Relaxed crystal structures

TlFeCr2O8 (C2/m), relaxed in r2SCAN+U:
{"group": "C2/m", "cell": {"a": 8.696, "b": 5.509, "c": 7.824, "beta": 95.32}, "sites": [["Tl", "2a", 0, 0, 0], ["Fe", "2c", 0, 0, 0.5], ["Cr", "4i", 0.3747, 0, 0.7042], ["O", "4i", 0.2263, 0, 0.5592], ["O", "4i", 0.3211, 0, 0.8943], ["O", "8j", 0.02, 0.2517, 0.3198]]}

Fe3O5 (P-1), relaxed in r2SCAN+U:
{"group": "P-1", "cell": {"a": 5.621, "b": 5.65, "c": 7.01, "alpha": 109.47, "beta": 109.09, "gamma": 52.72}, "sites": [["Fe", "1a", 0, 0, 0], ["Fe", "1b", 0, 0, 0.5], ["Fe", "2i", 0.6316, 0.6395, 0.2301], ["Fe", "2i", 0.3588, 0.3748, 0.2749], ["O", "2i", 0.2434, 0.599, 0.052], ["O", "2i", 0.673, 0.9639, 0.8522], ["O", "2i", 0.8032, 0.1932, 0.2403], ["O", "2i", 0.428, 0.7413, 0.4521], ["O", "2i", 0.0336, 0.3399, 0.6541]]}

Fe3O5 (P-1), relaxed in r2SCAN+U:
{"group": "P-1", "cell": {"a": 6.95, "b": 6.77, "c": 5.301, "alpha": 100.55, "beta": 100.63, "gamma": 41.25}, "sites": [["Fe", "1a", 0, 0, 0], ["Fe", "1h", 0.5, 0.5, 0.5], ["Fe", "2i", 0.1818, 0.1775, 0.43], ["Fe", "2i", 0.6864, 0.678, 0.945], ["O", "2i", 0.7338, 0.3579, 0.8411], ["O", "2i", 0.8767, 0.2152, 0.3222], ["O", "2i", 0.3092, 1.0106, 0.0815], ["O", "2i", 0.4919, 0.8123, 0.5773], ["O", "2i", 0.0543, 0.4408, 0.7371]]}

Tl2FeO5 (C2/c), relaxed in r2SCAN+U:
{"group": "C2/c", "cell": {"a": 11.232, "b": 5.238, "c": 7.181, "beta": 108.55}, "sites": [["Tl", "8f", 0.1611, 0.4528, 0.32], ["Fe", "4a", 0, 0, 0], ["O", "4e", 0, 0.1357, 0.25], ["O", "8f", 0.1125, 0.2512, 0.0057], ["O", "8f", 0.1574, 0.2425, 0.609]]}

Tl2Fe2Cr2O11 (R3m), relaxed in r2SCAN+U:
{"group": "R3m", "cell": {"a": 5.649, "c": 25.923}, "sites": [["Tl", "3a", 0, 0, 0.4958], ["Tl", "3a", 0, 0, 0.2591], ["Fe", "3a", 0, 0, 0.3685], ["Fe", "3a", 0, 0, 0.6329], ["Cr", "3a", 0, 0, 0.1065], ["Cr", "3a", 0, 0, 0.8863], ["O", "3a", 0, 0, 0.1726], ["O", "3a", 0, 0, 0.8248], ["O", "9b", 0.4891, 0.5109, -0.0096], ["O", "9b", 0.1577, 0.8423, 0.0853], ["O", "9b", 0.8385, 0.1615, 0.9065]]}

TlFe2O5 (P-1), relaxed in r2SCAN+U:
{"group": "P-1", "cell": {"a": 5.839, "b": 6.068, "c": 7.194, "alpha": 110.01, "beta": 107.57, "gamma": 50.56}, "sites": [["Fe", "1a", 0, 0, 0], ["Fe", "1b", 0, 0, 0.5], ["Fe", "2i", 0.6513, 0.6212, 0.2458], ["Tl", "2i", 0.358, 0.3398, 0.2434], ["O", "2i", 0.1942, 0.6182, 0.0177], ["O", "2i", 0.6438, 1.0395, 0.8795], ["O", "2i", 0.835, 0.1868, 0.2486], ["O", "2i", 0.4147, 0.7422, 0.4407], ["O", "2i", 0.0667, 0.3045, 0.6439]]}

FeO2 (R-3), relaxed in r2SCAN+U:
{"group": "R-3", "cell": {"a": 6.964, "c": 8.114}, "sites": [["Fe", "3a", 0, 0, 0], ["Fe", "9e", 0.5, 0, 0], ["O", "6c", 0, 0, 0.4105], ["O", "18f", 0.2486, 0.0399, 0.8798]]}
